Relaxed surfaces of TiNiPt6 (P4/mmm)

Miller indices refer to the conventional cell with roughly a = 3.9 Å, c = 7.8 Å. A slab's termination, or an adsorbate's site, needn't be the most stable one. Unless it was free, the lattice is the bulk crystal's, which may come from another functional.

A (112) slab (10 Ni, 60 Pt and 10 Ti atoms), relaxed in r2SCAN:
80
Lattice="9.5222 0 0 0.0036 11.0004 0 0 0 23.6923" pbc="T T F"
Pt 7.888 0 7.291
Pt 5.547 1.347 7.328
Pt 5.558 4.144 7.327
Pt 7.89 5.5 7.291
Pt 5.549 6.847 7.328
Pt 5.56 9.645 7.327
Pt 0.773 1.393 7.404
Pt 3.12 2.749 7.438
Pt 0.788 4.119 7.406
Ni 3.13 5.499 7.431
Pt 0.775 6.893 7.404
Pt 3.122 8.249 7.438
Pt 0.79 9.619 7.406
Ni 3.132 10.999 7.431
Ti 7.95 2.748 7.465
Ti 7.951 8.249 7.465
Ti 6.343 5.497 9.449
Ti 6.345 10.998 9.449
Pt 3.976 1.368 9.638
Pt 8.698 1.364 9.603
Pt 6.325 2.746 9.595
Ni 1.57 2.75 9.588
Pt 3.978 4.128 9.639
Pt 8.695 4.128 9.597
Pt 3.978 6.869 9.638
Pt 8.7 6.865 9.603
Pt 6.327 8.246 9.595
Ni 1.571 8.251 9.588
Pt 3.98 9.628 9.639
Pt 8.697 9.628 9.597
Pt 1.57 5.498 9.665
Pt 1.572 10.999 9.665
Pt 7.129 1.369 11.82
Ti 4.758 2.747 11.846
Pt 9.519 2.747 11.846
Pt 7.13 4.12 11.824
Pt 4.758 5.497 11.846
Ni 9.52 5.497 11.846
Pt 7.131 6.869 11.82
Ti 4.759 8.247 11.846
Pt 9.52 8.247 11.846
Pt 7.132 9.62 11.824
Pt 4.76 10.997 11.846
Ni 9.521 10.997 11.846
Pt 2.385 1.374 11.868
Pt 2.386 4.125 11.872
Pt 2.387 6.875 11.868
Pt 2.388 9.625 11.872
Pt 7.947 5.496 14.027
Pt 7.949 10.996 14.027
Pt 0.82 1.366 14.096
Pt 5.537 1.366 14.054
Pt 3.19 2.748 14.098
Ni 7.945 2.744 14.105
Pt 0.817 4.13 14.09
Pt 5.539 4.126 14.054
Pt 0.822 6.866 14.096
Pt 5.539 6.866 14.054
Pt 3.191 8.248 14.098
Ni 7.947 8.244 14.105
Pt 0.819 9.63 14.09
Pt 5.541 9.626 14.054
Ti 3.174 5.497 14.243
Ti 3.176 10.997 14.243
Ti 1.565 2.746 16.228
Ti 1.567 8.246 16.228
Pt 8.727 1.375 16.287
Pt 6.395 2.745 16.255
Pt 8.742 4.101 16.288
Ni 6.387 5.495 16.261
Pt 8.729 6.875 16.287
Pt 6.397 8.245 16.255
Pt 8.744 9.601 16.288
Ni 6.388 10.995 16.261
Pt 3.957 1.35 16.365
Pt 3.968 4.147 16.364
Pt 1.627 5.494 16.401
Pt 3.959 6.85 16.365
Pt 3.97 9.647 16.364
Pt 1.629 10.994 16.401

A (001) slab (4 Ni, 24 Pt and 4 Ti atoms), relaxed in r2SCAN with the first 16 atoms held:
32
Lattice="3.8881 0 0 0 7.7807 0 0 0 28.2933" pbc="T T F"
Pt 1.944 0 11.216
Pt 0 1.945 11.218
Pt 1.944 3.89 11.216
Pt 0 5.835 11.218
Ni 0 0 13.17
Pt 1.944 1.945 13.17
Ni 0 3.89 13.17
Pt 1.944 5.835 13.17
Pt 1.944 0 15.124
Pt 0 1.945 15.123
Pt 1.944 3.89 15.124
Pt 0 5.835 15.123
Ti 0 0 17.057
Pt 1.944 1.945 17.057
Ti 0 3.89 17.057
Pt 1.944 5.835 17.057
Pt 1.944 0 7.416
Pt 0 1.945 7.416
Pt 1.944 3.89 7.416
Pt 0 5.835 7.416
Ti 0 0 9.253
Pt 1.944 1.945 9.282
Ti 0 3.89 9.253
Pt 1.944 5.835 9.282
Pt 1.944 0 18.984
Pt 0 1.945 18.983
Pt 1.944 3.89 18.984
Pt 0 5.835 18.983
Ni 0 0 20.927
Pt 1.944 1.945 20.892
Ni 0 3.89 20.927
Pt 1.944 5.835 20.892

A (113) slab (12 Ni, 72 Pt and 12 Ti atoms), relaxed in r2SCAN with the first 40 atoms held:
96
Lattice="11.0004 0 0 2.7454 11.3352 0 0 0 25.5368" pbc="T T F"
Pt 2.75 7.995 10.643
Ni 5.5 7.995 10.643
Pt 8.25 7.995 10.643
Ni 11 7.995 10.643
Pt 4.124 10.335 11.122
Pt 6.874 10.336 11.123
Pt 9.625 10.335 11.122
Pt 12.375 10.336 11.123
Pt 2.753 1.327 11.586
Ti 5.503 1.327 11.586
Pt 8.253 1.327 11.586
Ti 11.004 1.327 11.586
Pt 1.377 3.653 12.05
Pt 6.878 3.653 12.05
Pt 4.127 3.654 12.051
Pt 9.628 3.654 12.051
Ni 2.752 5.994 12.529
Pt 5.502 5.994 12.529
Ni 8.252 5.994 12.529
Pt 11.002 5.994 12.529
Pt 4.126 8.335 13.009
Pt 6.876 8.334 13.008
Pt 9.626 8.335 13.009
Pt 12.376 8.334 13.008
Pt 2.75 10.661 13.472
Ti 5.5 10.661 13.472
Pt 8.25 10.661 13.472
Ti 11 10.661 13.472
Pt 1.379 1.652 13.937
Pt 4.129 1.651 13.936
Pt 6.879 1.652 13.937
Pt 9.629 1.651 13.936
Pt 2.753 3.992 14.415
Ni 5.503 3.992 14.415
Pt 8.253 3.992 14.415
Ni 11.004 3.992 14.415
Pt 4.127 6.332 14.893
Pt 6.878 6.333 14.894
Pt 9.628 6.332 14.893
Pt 12.378 6.333 14.894
Pt 1.384 3.176 7.409
Pt 4.115 3.173 7.41
Pt 6.885 3.176 7.409
Pt 9.616 3.173 7.41
Pt 2.752 5.415 7.748
Pt 8.253 5.415 7.748
Ti 5.5 5.377 7.969
Ti 11 5.377 7.969
Pt 4.144 7.684 8.319
Pt 6.848 7.674 8.316
Pt 9.644 7.684 8.319
Pt 12.348 7.674 8.316
Pt 5.501 9.94 8.79
Pt 11.001 9.94 8.79
Ni 2.746 9.951 8.779
Ni 8.246 9.951 8.779
Pt 1.358 0.959 9.194
Pt 4.151 0.954 9.193
Pt 6.858 0.959 9.194
Pt 9.651 0.954 9.193
Ti 2.751 3.34 9.59
Ti 8.251 3.34 9.59
Pt 5.502 3.264 9.731
Pt 11.002 3.264 9.731
Pt 1.384 5.645 10.188
Pt 4.12 5.644 10.183
Pt 6.884 5.645 10.188
Pt 9.62 5.644 10.183
Pt 5.504 8.66 15.349
Pt 11.005 8.66 15.349
Ti 2.755 8.604 15.48
Ti 8.255 8.604 15.48
Pt 4.124 11 15.781
Pt 6.874 11.012 15.785
Pt 9.624 11 15.781
Pt 12.375 11.012 15.785
Ni 2.75 2.01 16.42
Pt 5.51 2.006 16.394
Ni 8.251 2.01 16.42
Pt 11.01 2.006 16.394
Pt 1.361 4.308 16.746
Pt 4.163 4.322 16.748
Pt 6.861 4.308 16.746
Pt 9.663 4.322 16.748
Ti 5.505 6.603 17.129
Ti 11.005 6.603 17.129
Pt 2.75 6.649 17.301
Pt 8.25 6.649 17.301
Pt 4.112 8.897 17.725
Pt 6.901 8.909 17.723
Pt 9.612 8.897 17.725
Pt 12.401 8.909 17.723
Ni 2.758 11.243 18.003
Ni 8.258 11.243 18.003
Pt 5.497 11.253 18.049
Pt 10.997 11.253 18.049

A (111) slab (8 Ni, 48 Pt and 8 Ti atoms), relaxed in r2SCAN with the first 24 atoms held:
64
Lattice="8.6922 0 0 3.4823 10.4347 0 0 0 24.4192" pbc="T T F"
Pt 2.605 2.027 10.588
Ni 3.476 4.635 10.588
Pt 4.346 7.244 10.588
Ni 5.217 9.853 10.588
Pt 8.679 1.45 11.232
Pt 9.551 4.058 11.233
Pt 10.42 6.667 11.232
Pt 11.292 9.275 11.233
Pt 6.08 0.867 11.884
Ti 6.951 3.475 11.884
Pt 7.822 6.084 11.884
Ti 8.692 8.693 11.884
Pt 3.482 0.283 12.536
Pt 4.351 2.893 12.535
Pt 5.223 5.501 12.536
Pt 6.092 8.11 12.535
Ni 1.734 2.315 13.18
Pt 2.605 4.924 13.18
Ni 3.476 7.533 13.18
Pt 4.346 10.141 13.18
Pt 7.81 1.738 13.825
Pt 8.679 4.347 13.825
Pt 9.551 6.956 13.825
Pt 10.42 9.565 13.825
Pt 5.958 2.309 7.469
Pt 6.866 4.997 7.469
Pt 7.7 7.526 7.469
Pt 8.607 10.214 7.469
Ni 3.425 1.764 8.04
Ni 5.166 6.981 8.04
Pt 4.276 4.369 8.095
Pt 6.017 9.586 8.095
Pt 0.881 1.126 8.648
Pt 2.622 6.344 8.648
Pt 1.76 3.798 8.65
Pt 3.501 9.015 8.65
Ti 6.961 0.575 9.236
Pt 7.882 3.164 9.219
Ti 8.703 5.792 9.236
Pt 9.623 8.381 9.219
Pt 5.255 2.598 9.997
Pt 6.122 5.198 9.995
Pt 6.996 7.815 9.997
Pt 7.864 10.415 9.995
Pt 6.054 3.773 14.486
Pt 7.795 8.991 14.486
Ti 5.217 1.154 14.577
Ti 6.958 6.371 14.577
Pt 2.535 0.587 15.247
Pt 3.414 3.216 15.248
Pt 4.277 5.805 15.247
Pt 5.155 8.433 15.248
Pt 9.556 2.605 15.719
Pt 11.298 7.823 15.719
Ni 8.645 0.011 15.762
Ni 10.386 5.228 15.762
Pt 6.954 2.007 16.443
Pt 7.835 4.645 16.442
Pt 8.695 7.224 16.443
Pt 9.577 9.863 16.442
Ti 5.29 4.027 16.871
Ti 7.031 9.244 16.871
Pt 4.418 1.418 16.982
Pt 6.159 6.636 16.982
